Relaxed structures: Pm-3m CsBr(110) on F-43m InAs(110)

1 cell of CsBr(110) on 1 of InAs(110), with [001] along [1-10]; the film is strained by +0.8% and +0.8% in the plane and −0.4% along its normal. The learned potential PET-MAD placed the film on the substrate, for up to three pairs of terminations. DFT then relaxed up to 6 Å on each side of the interface, with the rest of the substrate held and the rest of the film rigid, and the same atoms of each slab alone.

The interface (11 As, 6 Br, 6 Cs and 11 In atoms), relaxed in r2SCAN+rVV10:
34
Lattice="4.3047 0 0 0 6.0877 0 0 0 53.76" pbc="T T F"
As 2.158 1.722 6.857
In 0.003 0.433 7.589
In 2.162 3.034 9.168
As 0.009 4.554 9.291
In 0.003 0.021 11.443
As 2.156 1.553 11.384
In 2.152 3.044 13.56
As 0 4.566 13.56
In 0 0 15.712
As 2.152 1.522 15.712
In 2.152 3.044 17.865
As 0 4.566 17.865
In 0 0 20.017
As 2.152 1.522 20.017
In 2.152 3.044 22.169
As 0 4.566 22.169
As 2.149 1.525 24.316
In 4.301 6.086 24.326
In 2.146 3.016 26.496
As 4.298 4.548 26.488
In 4.296 0.322 28.345
As 2.144 1.706 28.759
Br 4.292 5.846 31.622
Cs 2.136 2.923 31.972
Cs 2.14 5.904 34.775
Br 4.291 2.845 34.872
Cs 2.141 2.851 37.827
Br 4.294 5.895 37.827
Br 4.294 2.851 40.835
Cs 2.141 5.895 40.835
Cs 2.152 2.86 43.852
Br 4.285 5.893 43.859
Cs 2.144 5.895 46.849
Br 4.294 2.847 46.863

The strained slab of Pm-3m CsBr(110) alone (6 Br and 6 Cs atoms), relaxed in r2SCAN+rVV10:
12
Lattice="4.3047 0 0 0 6.0877 0 0 0 28.8" pbc="T T F"
Cs 2.158 2.853 6.861
Br 4.303 5.89 6.853
Br 0.003 2.856 9.867
Cs 2.151 5.89 9.883
Cs 2.145 2.853 12.911
Br 4.297 5.897 12.911
Br 4.297 2.853 15.919
Cs 2.145 5.897 15.919
Cs 2.155 2.862 18.936
Br 4.289 5.895 18.943
Br 4.298 2.849 21.947
Cs 2.148 5.897 21.934
